Relaxed structures: I4/mmm In(101) on Fm-3m YP(100)

5 cells of In(101) on 3 of YP(100), with [10-1] along [001]; the film is strained by +2.9% and −1.6% in the plane and −0.8% along its normal. The learned potential PET-MAD placed the film on the substrate, for up to three pairs of terminations. DFT then relaxed up to 6 Å on each side of the interface, with the rest of the substrate held and the rest of the film rigid, and the same atoms of each slab alone.

The interface (In25P15Y15), relaxed in r2SCAN+rVV10:
55
Lattice="4.009 4.009 0 -8.018 4.009 0 0 0 38.4" pbc="T T F"
P -2.004 2.008 6.736
P 2.005 2.008 6.736
P -2.004 6.017 6.736
Y 0 0.004 6.854
Y -4.01 4.013 6.854
Y 0 4.013 6.854
P -0.003 0.002 9.608
Y -2.005 2.006 9.582
Y 2.004 2.006 9.582
P -4.012 4.011 9.608
P -0.003 4.011 9.608
Y -2.005 6.015 9.582
Y 0 0 12.427
P -2.005 2.005 12.427
P 2.005 2.004 12.427
Y -4.009 4.009 12.427
Y 0 4.009 12.427
P -2.004 6.013 12.427
Y -2.004 2.005 15.232
Y 2.005 2.007 15.248
Y -2.004 6.016 15.246
P 0.001 0.001 15.273
P -4.01 4.012 15.27
P 0.001 4.009 15.251
Y -4.022 4.007 18.049
Y -0.009 4.004 18.001
P -2.017 2 18.076
P 1.996 2 18.106
P -2.013 6.005 18.101
Y -4.012 8.009 18.055
In -1.84 2.157 20.775
In 1.563 2.796 20.772
In -1.263 5.569 20.768
In -7.448 3.86 21.366
In -4.214 4.572 21.366
In 0.927 4.858 23.534
In 0.047 1.723 23.801
In -2.249 3.987 23.794
In -5.511 3.085 23.865
In -4.851 6.455 23.867
In -3.699 2.551 26.466
In -0.492 3.353 26.466
In 2.715 4.154 26.466
In -6.105 4.956 26.466
In -2.897 5.758 26.466
In -1.812 2.024 29.071
In 1.395 2.826 29.071
In -4.218 4.429 29.071
In -1.01 5.231 29.071
In -3.416 7.636 29.071
In 0.066 1.5 31.765
In -5.547 3.103 31.765
In -2.34 3.905 31.765
In 0.868 4.707 31.765
In -4.745 6.311 31.765

The strained slab of I4/mmm In(101) alone (In25), relaxed in r2SCAN+rVV10:
25
Lattice="4.009 4.009 0 -8.018 4.009 0 0 0 24" pbc="T T F"
In -1.738 2.35 6.624
In 1.47 3.152 6.624
In -7.349 3.954 6.626
In -4.143 4.755 6.627
In -0.936 5.557 6.626
In 0.033 1.702 9.315
In -5.58 3.305 9.316
In -2.372 4.106 9.315
In 0.835 4.909 9.315
In -4.778 6.513 9.316
In -3.66 2.72 11.992
In -0.453 3.522 11.992
In 2.754 4.324 11.992
In -6.066 5.125 11.992
In -2.858 5.927 11.992
In -1.773 2.193 14.597
In 1.434 2.995 14.597
In -7.386 3.797 14.597
In -4.179 4.598 14.597
In -0.972 5.4 14.597
In 0.105 1.669 17.291
In -5.508 3.273 17.291
In -2.301 4.074 17.291
In 0.906 4.876 17.291
In -4.706 6.48 17.291
